Relaxed structures from a DFT study of these cases:
- an O vacancy with added H near the interface of amorphous Al2O3 on amorphous InGaZnO4
- an O vacancy near the interface of amorphous Al2O3 on amorphous InGaZnO4

They can include metastable forms and reference structures, such as a clean host or a free molecule. Learned potentials proposed many of the starting structures, and made any amorphous part.

A periodic cell (Al52Ga20HIn20O157Zn20, charge +1), relaxed in r2SCAN:
270
Lattice="11 0 0 0 11 0 0 0 25.6374" pbc="T T T"
Ga 8.304 3.845 0.329
O 7.622 9.448 0.288
O 0.255 9.901 0.327
In 2.629 3.895 0.493
Zn 3.56 0.431 0.683
O 5.71 7.219 0.733
Zn 7.094 0.263 0.789
In 10.964 6.041 0.906
Ga 5.686 5.315 1.083
In 3.581 7.517 1.141
O 5.823 3.231 1.155
O 8.97 5.512 1.226
O 3.833 5.383 1.327
O 1.332 7.643 1.285
In 9.35 8.94 1.318
O 9.113 2.838 1.644
Zn 0.023 2.94 1.63
O 0.408 1.034 1.735
O 3.18 2.132 1.675
O 3.234 9.761 1.679
Zn 1.353 9.619 1.958
O 0.986 4.536 2.092
O 5.714 0.261 2.358
O 8.653 10.862 2.37
Ga 5.57 2.101 2.519
H 1.159 7.08 2.824
O 6.374 5.526 2.883
Ga 10.277 0.462 3.023
Zn 8.392 5.67 3.08
O 4.282 7.671 3.153
Ga 2.769 1.976 3.461
Zn 8.7 2.864 3.528
O 0.244 9.906 3.562
In 4.206 9.862 3.552
O 1.064 6.74 3.747
O 6.987 2.127 3.77
O 4.496 2.693 3.933
Ga 1.359 4.854 3.916
Zn 4.988 4.679 3.989
Ga 9.874 8.597 4.112
In 7.273 10.968 4.072
O 1.46 2.974 4.215
O 2.854 0.349 4.258
O 9.35 4.462 4.34
In 6.065 7.341 4.288
Zn 2.933 7.066 4.42
O 9.951 1.507 4.495
O 5.987 9.405 4.505
O 3.194 5.132 4.575
O 8.03 6.913 4.856
Zn 1.512 10.112 5.054
O 2.925 8.821 5.164
O 8.81 9.915 5.224
Ga 5.736 2.421 5.473
O 6.189 4.24 5.54
Zn 0.038 3.01 5.622
O 0.857 4.921 5.83
O 10.582 8.15 5.755
O 6.692 0.914 5.949
In 8.268 4.99 6.011
O 5.052 6.819 6.097
In 9.713 0.523 6.418
In 2.78 4.042 6.406
O 4.174 2.325 6.587
Zn 0.289 6.562 6.61
O 0.737 10.731 6.727
In 8.715 8.225 6.817
Zn 2.748 0.933 7.046
O 9.705 2.607 7.036
In 3.892 8.297 6.955
O 1.476 2.515 7.103
O 4.141 10.401 7.298
Zn 5.634 5.389 7.386
O 9.406 6.262 7.388
O 1.714 7.679 7.581
In 6.314 10.833 7.668
O 7.411 4.426 7.832
O 6.987 8.794 7.781
Ga 0.786 9.289 7.901
O 3.984 4.506 8.029
O 8.44 0.334 8.09
In 8.086 2.529 8.508
O 6.076 1.859 8.641
Ga 4.411 2.705 8.554
O 10.074 8.98 8.606
In 0.247 3.01 8.778
O 4.166 8.329 9.046
O 3.306 1.162 9.09
Zn 8.544 5.476 9.072
Ga 3.847 10.223 9.222
O 5.895 6.127 9.255
O 1.923 9.751 9.336
O 10.944 1.077 9.498
O 9.446 3.78 9.644
Zn 2.229 7.565 9.556
In 6.277 8.15 9.688
O 5.685 10.381 9.786
O 1.686 3.871 9.986
In 9.352 10.916 9.993
Zn 1.635 0.505 10.121
O 8.301 7.056 10.217
Ga 9.977 7.871 10.17
Ga 4.686 5.28 10.344
O 4.539 3.411 10.367
O 0.476 6.891 10.365
O 8.062 1.494 10.544
Zn 6.108 1.244 10.559
O 3.193 6.403 10.751
Ga 2.881 2.995 11.18
O 9.762 9.359 11.294
In 1.19 5.298 11.596
O 2.18 1.39 11.69
In 9.184 2.83 11.733
O 3.38 9.368 11.801
O 5.889 8.488 11.947
O 5.433 5.929 12.008
Zn 7.519 6.282 11.988
Ga 4.213 7.509 11.961
O 5.21 1.219 12.227
O 10.962 3.648 12.264
O 8.129 4.538 12.38
Zn 4.976 10.329 12.42
O 2.844 4.231 12.514
O 10.109 1.038 12.73
Ga 0.928 1.267 13.024
Ga 9.8 8.959 13.113
O 8.302 7.768 13.199
Ga 2.285 9.12 13.305
Zn 4.345 4.896 13.435
O 0.544 8.28 13.399
O 3.256 7.363 13.494
O 0.573 5.613 13.627
Ga 5.928 2.04 13.674
O 7.787 2.18 13.719
Ga 6.693 8.446 13.766
O 1.535 10.754 13.888
O 5.878 3.845 14
Al 7.753 4.065 14.043
Al 0.065 3.991 14.063
O 6.242 10.199 14.057
O 0.982 2.497 14.338
Al 0.647 6.987 14.635
O 9.496 9.947 14.61
In 9.312 1.081 14.776
O 9.432 3.783 14.836
O 7.479 5.593 15.023
O 3.135 9.251 15.084
O 5.744 7.62 15.215
O 4.135 5.712 15.333
Al 3.651 7.524 15.318
O 5.318 1.462 15.363
O 10.214 7.25 15.611
Al 1.965 10.456 15.625
O 1.981 6.79 15.727
Al 6.182 10.941 15.665
O 3.08 3.418 15.824
Al 5.838 5.706 15.816
Al 8.649 6.506 16.048
Al 1.421 2.529 16.079
O 0.669 4.275 16.06
Al 2.455 5.066 16.08
Al 9.847 8.989 16.086
O 7.823 0.333 16.21
O 2.269 1.007 16.305
Al 4.604 2.774 16.405
O 8.193 8.261 16.357
O 0.498 9.675 16.358
O 10.541 1.877 16.483
Al 9.825 3.581 16.664
O 5.756 4.115 16.76
O 5.539 9.763 16.798
Al 6.522 8.233 16.933
O 8.081 2.821 17.247
O 8.937 5.155 17.19
O 3.965 7.675 17.296
O 6.657 6.404 17.36
Al 7.283 4.335 17.621
O 2.757 10.181 17.713
Al 7.903 1.161 17.771
O 4.315 1.956 17.93
O 2.521 5.227 17.853
Al 4.209 9.317 17.865
Al 2.653 1.069 18.142
O 1.552 2.593 18.052
Al 1.01 9.599 18.067
Al 2.743 6.888 18.345
O 10.332 3.531 18.496
O 10.19 9.112 18.525
Al 10.892 1.796 18.62
O 1.383 7.966 18.569
O 6.494 0.546 18.654
Al 1.166 4.313 18.651
O 6.737 8.513 18.719
O 0.883 0.212 18.824
O 9.326 0.821 18.754
O 0.137 5.764 18.924
Al 7.203 6.799 19.15
Al 9.463 5.07 19.197
O 7.46 4.767 19.33
O 8.947 6.859 19.307
Al 10.701 7.463 19.269
Al 5.138 1.542 19.477
Al 9.485 10.308 19.648
O 4.557 9.36 19.661
Al 6.387 9.984 19.796
O 3.346 0.927 19.898
O 3.461 6.753 19.963
O 1.905 4.232 20.347
O 0.453 1.92 20.427
O 5.961 6.414 20.378
O 6.008 2.822 20.482
O 8.001 10.171 20.516
Al 0.987 0.209 20.707
Al 6.171 4.647 20.806
Al 4.839 7.779 20.777
O 5.58 0.375 20.888
O 9.736 4.762 20.935
O 2.097 9.777 20.879
O 0.099 7.527 21.008
Al 3.778 10.521 20.95
Al 2.948 5.481 21.07
O 10.458 10.378 21.076
Al 1.307 2.987 21.465
O 6.19 8.799 21.499
O 4.389 4.598 21.663
Al 6.616 1.669 21.841
Al 0.024 5.824 21.786
Al 1.668 8.187 21.788
O 3.6 8.189 22.072
Al 7.598 9.626 22.146
O 1.789 6.266 22.151
O 8.285 2.364 22.303
O 7.197 4.868 22.338
Al 8.899 4.217 22.405
O 1.004 0.503 22.529
O 2.692 2.479 22.537
O 0.347 3.918 22.587
O 3.884 10.94 22.773
Al 4.165 3.377 22.927
Al 10.614 10.271 22.865
O 6.994 0.103 23.029
O 9.076 9.106 22.997
O 9.782 5.968 23.098
O 5.63 2.398 23.152
Al 2.476 0.854 23.32
O 0.777 8.897 23.302
Al 6.596 5.787 23.736
O 5.016 6.42 23.725
Al 4.118 7.885 23.708
Al 9.281 7.5 23.768
Al 5.361 10.807 23.767
Al 8.715 1.736 23.92
O 10.023 0.552 24.21
O 7.583 7.205 24.207
O 9.339 3.573 24.284
Al 0.152 3.851 24.287
O 5.337 9.112 24.31
O 4.095 3.463 24.698
O 2.787 8.039 24.859
O 2.151 0.474 24.976
Al 5.709 2.566 25.043
Al 1.018 8.466 25.047
O 1.087 5.09 25.09
O 7.518 1.956 25.231
O 6.775 4.699 25.172
O 10.297 7.658 25.237
O 5.204 0.776 25.259
O 0.654 2.552 25.348
Al 6.565 8.235 25.251
Al 0.448 0.716 25.52

A periodic cell (Al52Ga20HIn20O157Zn20, charge +1), relaxed in r2SCAN:
270
Lattice="11 0 0 0 11 0 0 0 25.6374" pbc="T T T"
O 7.638 9.519 0.209
O 0.302 9.928 0.25
Ga 8.374 3.907 0.353
In 2.632 3.979 0.498
Zn 7.034 0.302 0.585
Zn 3.555 0.599 0.598
O 5.763 7.26 0.73
In 3.615 7.553 1.031
Ga 5.721 5.352 1.093
O 1.439 7.755 1.147
In 9.449 9.079 1.081
O 5.849 3.261 1.169
In 0.058 6.174 1.209
O 3.868 5.444 1.326
O 9.049 5.476 1.3
O 3.382 9.83 1.456
O 3.094 2.221 1.619
O 9.113 2.768 1.605
Zn 0.036 2.875 1.635
O 0.442 0.96 1.766
Zn 1.506 9.668 1.846
O 0.978 4.446 2.202
O 5.936 0.331 2.255
H 9.667 7.803 2.331
O 8.872 10.636 2.506
Ga 5.906 2.148 2.565
O 6.382 5.55 2.91
Zn 8.427 5.661 3.142
O 4.306 7.802 3.099
Ga 10.457 0.266 3.151
In 4.532 9.963 3.18
Ga 2.908 2.038 3.414
Zn 8.934 2.794 3.521
O 0.964 6.675 3.633
O 0.577 9.79 3.601
O 7.223 2.07 3.844
O 4.655 2.658 3.875
O 3.147 0.316 4.016
Zn 5.025 4.648 4.015
Ga 1.311 4.827 3.993
Zn 3.029 6.974 4.21
In 7.507 10.923 4.169
In 6.075 7.331 4.297
O 6.131 9.384 4.342
O 1.667 2.928 4.403
O 9.403 4.435 4.373
O 10.137 1.427 4.543
O 3.195 5.096 4.521
Ga 0.596 8.181 4.566
O 7.973 6.789 4.968
Zn 1.92 10.463 5.117
O 2.418 8.543 5.217
Ga 5.665 2.354 5.541
O 8.829 10.019 5.549
O 6.158 4.165 5.582
Zn 0.065 2.948 5.679
O 6.534 0.812 5.914
O 0.844 4.891 5.89
O 4.954 6.807 6.04
In 8.281 4.854 6.057
O 10.749 8.15 6.146
In 2.753 3.959 6.37
In 9.806 0.522 6.584
O 4.075 2.237 6.584
In 8.658 8.177 6.619
O 0.871 10.715 6.729
O 9.634 2.635 7.033
Zn 0.25 6.363 6.979
In 3.708 8.154 6.98
Zn 2.625 0.908 7.229
O 1.407 2.514 7.209
O 4.02 10.268 7.229
Zn 5.598 5.364 7.368
O 9.349 6.216 7.433
In 6.32 10.743 7.642
O 6.982 8.721 7.745
O 1.722 7.499 7.751
Ga 0.718 9.137 7.798
O 7.358 4.386 7.864
O 3.96 4.455 7.98
O 8.389 0.367 8.163
O 6.028 1.819 8.623
In 8.037 2.504 8.562
Ga 4.385 2.68 8.559
O 10.059 9.012 8.667
In 0.196 3.03 8.866
O 3.308 1.099 9.117
Zn 8.445 5.473 9.108
O 4.161 8.268 9.059
O 5.865 6.082 9.245
Ga 3.823 10.146 9.177
O 1.888 9.692 9.281
O 10.918 1.045 9.448
O 9.387 3.775 9.684
Zn 2.183 7.622 9.701
In 6.27 8.112 9.651
O 5.668 10.335 9.732
O 1.667 3.892 10.013
In 9.327 10.901 10.029
Zn 1.592 0.417 10.11
O 8.253 7.06 10.247
Ga 9.934 7.887 10.191
O 4.495 3.401 10.36
Ga 4.66 5.269 10.363
O 0.417 6.885 10.423
Zn 6.073 1.178 10.537
O 8.021 1.48 10.597
O 3.168 6.385 10.799
Ga 2.849 2.981 11.191
O 9.723 9.355 11.345
O 2.115 1.376 11.648
In 1.176 5.298 11.627
In 9.139 2.822 11.776
O 3.357 9.35 11.789
O 5.422 5.914 12.017
Zn 7.507 6.29 12.02
Ga 4.216 7.495 11.979
O 5.878 8.483 11.965
O 5.186 1.199 12.217
O 10.93 3.649 12.276
O 8.105 4.543 12.404
Zn 4.952 10.311 12.43
O 2.828 4.2 12.539
O 10.091 1.025 12.738
Ga 0.908 1.262 13.02
O 8.296 7.758 13.243
Ga 9.79 8.956 13.157
Ga 2.276 9.112 13.307
Zn 4.333 4.875 13.447
O 0.54 8.279 13.418
O 3.249 7.365 13.507
Ga 5.921 2.024 13.657
O 7.781 2.177 13.725
O 0.572 5.612 13.652
Ga 6.685 8.453 13.776
O 1.543 10.759 13.876
O 5.864 3.825 14.005
Al 0.053 3.99 14.073
Al 7.733 4.062 14.062
O 6.242 10.208 14.058
O 0.967 2.491 14.336
Al 0.647 6.992 14.656
O 9.503 9.944 14.656
In 9.312 1.074 14.789
O 9.42 3.786 14.844
O 7.464 5.592 15.033
O 3.147 9.264 15.079
O 5.738 7.626 15.225
O 4.132 5.716 15.333
Al 3.655 7.534 15.321
O 5.312 1.462 15.355
O 10.223 7.257 15.64
Al 1.974 10.47 15.61
O 1.985 6.8 15.744
Al 6.184 10.95 15.665
O 3.08 3.423 15.812
Al 5.829 5.72 15.831
Al 8.651 6.513 16.036
Al 1.42 2.535 16.074
O 0.669 4.278 16.057
Al 2.457 5.069 16.075
Al 9.857 8.993 16.149
O 7.819 0.347 16.213
O 2.273 1.018 16.298
O 0.526 9.681 16.349
Al 4.608 2.784 16.391
O 8.19 8.257 16.363
O 10.542 1.885 16.488
Al 9.819 3.589 16.666
O 5.754 4.123 16.764
O 5.548 9.771 16.796
Al 6.523 8.238 16.936
O 8.079 2.836 17.246
O 8.934 5.169 17.188
O 3.969 7.69 17.288
O 6.647 6.409 17.374
Al 7.283 4.352 17.623
O 2.769 10.204 17.716
Al 7.902 1.179 17.77
O 2.53 5.23 17.848
O 4.322 1.971 17.921
Al 4.215 9.332 17.853
O 1.558 2.605 18.047
Al 2.665 1.089 18.133
Al 1.033 9.618 18.054
Al 2.74 6.897 18.323
O 10.335 3.542 18.489
O 10.178 9.12 18.463
O 6.495 0.561 18.647
Al 10.894 1.81 18.611
Al 1.167 4.324 18.639
O 1.389 7.986 18.56
O 9.328 0.836 18.745
O 6.749 8.524 18.718
O 0.877 0.226 18.814
O 0.138 5.779 18.877
Al 7.219 6.812 19.147
Al 9.473 5.08 19.191
Al 10.711 7.47 19.245
O 7.482 4.778 19.334
O 8.96 6.871 19.317
Al 5.142 1.559 19.47
O 4.571 9.379 19.64
Al 9.495 10.315 19.62
Al 6.398 10.005 19.787
O 3.351 0.944 19.887
O 3.474 6.765 19.933
O 0.459 1.946 20.423
O 1.884 4.269 20.35
O 5.973 6.424 20.365
O 6.021 2.84 20.467
O 8.015 10.19 20.499
Al 0.991 0.23 20.688
Al 4.86 7.797 20.731
Al 6.183 4.663 20.799
O 5.586 0.395 20.88
O 9.793 4.749 20.921
O 2.102 9.797 20.852
Al 3.782 10.529 20.929
O 0.126 7.525 20.978
O 10.471 10.375 21.047
Al 2.962 5.504 21.051
Al 1.297 3.018 21.475
O 6.21 8.813 21.477
O 4.399 4.622 21.647
Al 6.635 1.698 21.831
Al 0.065 5.831 21.774
Al 1.687 8.207 21.759
O 3.632 8.225 22.012
O 1.823 6.299 22.148
Al 7.614 9.645 22.129
O 8.309 2.399 22.29
O 7.22 4.894 22.324
Al 8.922 4.255 22.392
O 0.999 0.524 22.504
O 2.707 2.504 22.515
O 0.404 3.969 22.643
O 3.877 10.955 22.747
Al 10.626 10.28 22.843
Al 4.17 3.411 22.919
O 6.998 0.128 22.997
O 9.091 9.12 22.986
O 5.647 2.452 23.132
O 9.796 5.977 23.06
Al 2.475 0.882 23.278
O 0.794 8.909 23.259
Al 4.175 7.915 23.633
Al 6.639 5.804 23.732
O 5.068 6.452 23.704
Al 5.363 10.836 23.717
Al 9.326 7.505 23.753
Al 8.754 1.798 23.909
O 10.024 0.572 24.198
O 7.629 7.217 24.208
O 9.343 3.623 24.281
Al 0.147 3.947 24.347
O 5.376 9.142 24.267
O 4.112 3.523 24.694
O 2.837 8.043 24.742
O 2.144 0.548 24.933
Al 5.74 2.64 25.022
Al 1.064 8.425 24.991
O 5.213 0.833 25.196
O 7.525 1.987 25.188
O 6.807 4.723 25.181
O 1.04 5.155 25.244
O 10.346 7.65 25.201
Al 6.597 8.262 25.214
O 0.608 2.583 25.361
Al 0.452 0.749 25.5

A periodic cell (Al52Ga20HIn20O157Zn20, net moment 1 μB), relaxed in r2SCAN:
270
Lattice="11 0 0 0 11 0 0 0 25.6374" pbc="T T T"
O 7.545 9.512 0.16
O 0.384 9.933 0.155
Ga 8.385 3.968 0.339
In 2.606 3.899 0.478
Zn 6.91 0.273 0.66
Zn 3.58 0.528 0.704
O 5.74 7.185 0.698
In 9.454 9.297 0.81
O 5.751 3.208 1.137
Ga 5.658 5.275 1.087
In 3.61 7.523 1.058
O 1.391 7.738 1.119
In 0.093 6.105 1.228
O 3.811 5.399 1.256
O 9.05 5.551 1.284
O 9.105 2.826 1.567
Zn 0.017 2.856 1.621
O 3.364 9.774 1.558
O 0.363 0.94 1.679
O 3.046 2.169 1.66
Zn 1.491 9.657 1.831
O 1.01 4.388 2.171
O 5.78 0.277 2.312
O 8.821 10.575 2.366
Ga 5.791 2.118 2.561
H 9.601 7.884 2.715
O 6.331 5.455 2.873
Ga 10.381 0.251 3.07
Zn 8.34 5.626 3.118
O 4.239 7.652 3.085
Ga 2.82 2.01 3.464
Zn 8.893 2.803 3.504
O 0.879 6.659 3.546
O 0.431 9.715 3.48
In 4.251 9.837 3.483
O 7.204 2.024 3.73
O 4.582 2.649 3.894
Ga 10.661 8.014 3.945
Zn 4.936 4.656 4.043
Ga 1.285 4.824 3.983
O 2.872 0.313 4.102
In 7.338 10.888 4.067
Zn 2.749 7.101 4.196
O 9.419 4.452 4.3
In 5.988 7.256 4.284
O 10.126 1.429 4.431
O 1.615 2.976 4.428
O 6.03 9.318 4.382
O 3.138 5.201 4.548
O 7.935 6.764 4.878
O 2.896 8.778 5.102
Zn 1.594 10.19 5.068
O 8.742 10.032 5.392
O 6.163 4.149 5.545
Ga 5.606 2.377 5.553
Zn 0.046 2.999 5.701
O 10.617 8.108 5.738
O 6.462 0.818 5.854
O 0.815 4.951 5.883
In 8.306 4.827 6.025
O 5.047 6.8 6.129
In 9.699 0.558 6.42
In 2.719 4.069 6.419
In 8.604 8.19 6.519
O 4.022 2.315 6.595
O 0.786 10.769 6.736
O 9.476 2.693 6.841
Zn 0.241 6.554 6.771
In 3.829 8.267 6.923
Zn 2.612 0.947 7.154
O 1.362 2.577 7.231
O 4.065 10.386 7.291
Zn 5.629 5.401 7.402
O 9.35 6.284 7.363
O 1.692 7.696 7.62
In 6.298 10.803 7.631
O 7 8.793 7.746
O 7.357 4.443 7.853
Ga 0.779 9.319 7.925
O 3.97 4.508 8.028
O 8.395 0.413 8.089
In 8.044 2.546 8.502
O 6.025 1.858 8.593
Ga 4.366 2.717 8.562
O 10.086 9.049 8.644
In 0.254 3.087 8.932
Zn 8.492 5.532 9.038
O 4.153 8.32 9.036
O 3.27 1.184 9.126
Ga 3.829 10.219 9.198
O 5.905 6.132 9.289
O 1.916 9.778 9.373
O 10.905 1.136 9.59
O 9.405 3.802 9.622
Zn 2.246 7.603 9.586
In 6.287 8.165 9.642
O 5.653 10.387 9.782
In 9.319 10.885 9.934
O 1.767 3.916 10.038
Zn 1.603 0.515 10.171
O 8.313 7.073 10.24
Ga 9.987 7.898 10.161
O 4.57 3.414 10.387
Ga 4.705 5.286 10.373
O 0.495 6.919 10.39
Zn 6.079 1.251 10.526
O 8.034 1.482 10.559
O 3.209 6.416 10.784
Ga 2.927 2.991 11.223
O 9.782 9.377 11.318
In 1.279 5.356 11.612
O 2.183 1.405 11.736
In 9.157 2.816 11.705
O 3.381 9.368 11.84
O 5.452 5.937 12.038
Zn 7.538 6.275 11.971
Ga 4.234 7.524 11.986
O 5.896 8.503 11.969
O 5.222 1.228 12.234
O 10.937 3.711 12.151
O 8.136 4.527 12.402
Zn 5.004 10.334 12.393
O 2.878 4.23 12.553
O 10.139 1.126 12.809
Ga 0.962 1.291 13.093
Ga 9.809 8.926 13.109
O 8.313 7.74 13.223
Ga 2.29 9.123 13.331
O 0.563 8.258 13.428
Zn 4.377 4.91 13.454
O 3.269 7.352 13.518
Ga 5.944 2.038 13.683
O 0.641 5.575 13.682
O 7.801 2.19 13.782
Ga 6.704 8.444 13.764
Al 0.001 3.98 13.901
O 1.526 10.76 13.933
O 5.889 3.84 14.025
Al 7.765 4.065 14.064
O 6.271 10.202 14.064
O 1.01 2.613 14.348
O 9.506 9.923 14.601
Al 0.676 6.969 14.664
In 9.316 1.052 14.799
O 9.483 3.855 14.842
O 7.483 5.582 15.045
O 3.133 9.245 15.106
O 5.757 7.62 15.226
Al 3.672 7.521 15.328
O 5.334 1.454 15.376
O 4.153 5.708 15.357
O 10.232 7.229 15.621
Al 1.968 10.447 15.665
Al 6.202 10.936 15.667
O 3.088 3.411 15.848
Al 5.851 5.698 15.841
O 2.002 6.78 15.767
Al 1.412 2.539 16.108
Al 2.501 5.063 16.117
Al 8.668 6.485 16.052
Al 9.852 8.97 16.072
O 7.845 0.295 16.229
O 2.263 1.015 16.308
O 10.547 1.876 16.44
Al 4.616 2.764 16.415
O 0.715 4.271 16.38
O 8.21 8.238 16.369
O 0.489 9.669 16.381
Al 9.858 3.579 16.677
O 5.764 4.103 16.782
O 5.553 9.764 16.799
Al 6.532 8.227 16.933
O 8.09 2.796 17.22
O 8.935 5.138 17.203
O 3.989 7.687 17.292
O 6.657 6.4 17.376
Al 7.301 4.304 17.626
O 2.746 10.178 17.702
Al 7.925 1.147 17.775
Al 4.213 9.33 17.849
O 4.322 1.936 17.934
O 2.614 5.228 17.884
O 1.55 2.545 18.107
Al 1.001 9.586 18.091
Al 2.657 1.062 18.153
Al 2.768 6.897 18.334
O 10.298 3.488 18.531
Al 1.141 4.327 18.491
O 1.398 7.954 18.57
O 10.197 9.088 18.553
O 6.511 0.537 18.651
Al 10.906 1.792 18.701
O 6.764 8.51 18.718
O 9.342 0.809 18.767
O 0.114 5.755 18.844
O 0.874 0.19 18.864
Al 7.219 6.792 19.144
Al 9.47 5.043 19.21
O 7.479 4.732 19.335
O 8.952 6.834 19.342
Al 10.707 7.433 19.26
Al 5.147 1.519 19.476
O 4.573 9.353 19.635
Al 9.502 10.294 19.659
Al 6.406 9.977 19.789
O 3.358 0.896 19.894
O 3.485 6.764 19.946
O 1.853 4.268 20.297
O 5.977 6.392 20.359
O 0.448 1.895 20.495
O 6.029 2.797 20.469
O 8.015 10.173 20.52
Al 0.991 0.184 20.742
Al 4.867 7.766 20.738
Al 6.18 4.625 20.784
O 5.591 0.353 20.878
O 9.779 4.726 20.947
O 2.095 9.752 20.863
Al 3.781 10.48 20.938
Al 2.958 5.465 21.008
O 0.133 7.467 20.987
O 10.462 10.351 21.097
Al 1.318 3.031 21.44
O 6.218 8.775 21.471
O 4.393 4.575 21.604
Al 6.628 1.649 21.836
Al 0.082 5.783 21.796
Al 1.693 8.153 21.757
O 3.638 8.216 22.014
O 1.854 6.263 22.143
Al 7.606 9.614 22.142
O 8.301 2.346 22.302
O 7.214 4.851 22.318
Al 8.898 4.189 22.39
O 2.708 2.466 22.47
O 1.018 0.435 22.572
O 0.44 3.972 22.626
O 3.883 10.925 22.743
Al 4.167 3.379 22.892
Al 10.63 10.226 22.878
O 6.982 0.085 23.006
O 9.079 9.092 23.018
O 5.637 2.413 23.123
O 9.836 5.952 23.108
Al 2.504 0.871 23.291
O 0.767 8.81 23.262
Al 4.16 7.856 23.628
Al 6.623 5.757 23.726
O 5.051 6.392 23.655
Al 5.351 10.781 23.73
Al 9.309 7.469 23.765
Al 8.722 1.757 23.941
O 10.007 0.536 24.232
O 7.607 7.177 24.186
O 5.351 9.083 24.25
O 9.334 3.596 24.26
Al 0.135 3.97 24.321
O 4.087 3.477 24.66
O 2.842 8.005 24.752
O 2.213 0.59 24.96
Al 5.712 2.581 25.015
Al 1.082 8.371 24.99
O 5.18 0.779 25.198
O 7.486 1.928 25.196
O 6.803 4.688 25.178
O 1.023 5.175 25.213
Al 6.559 8.202 25.203
O 0.634 2.605 25.318
O 10.258 7.694 25.267
Al 0.503 0.775 25.457
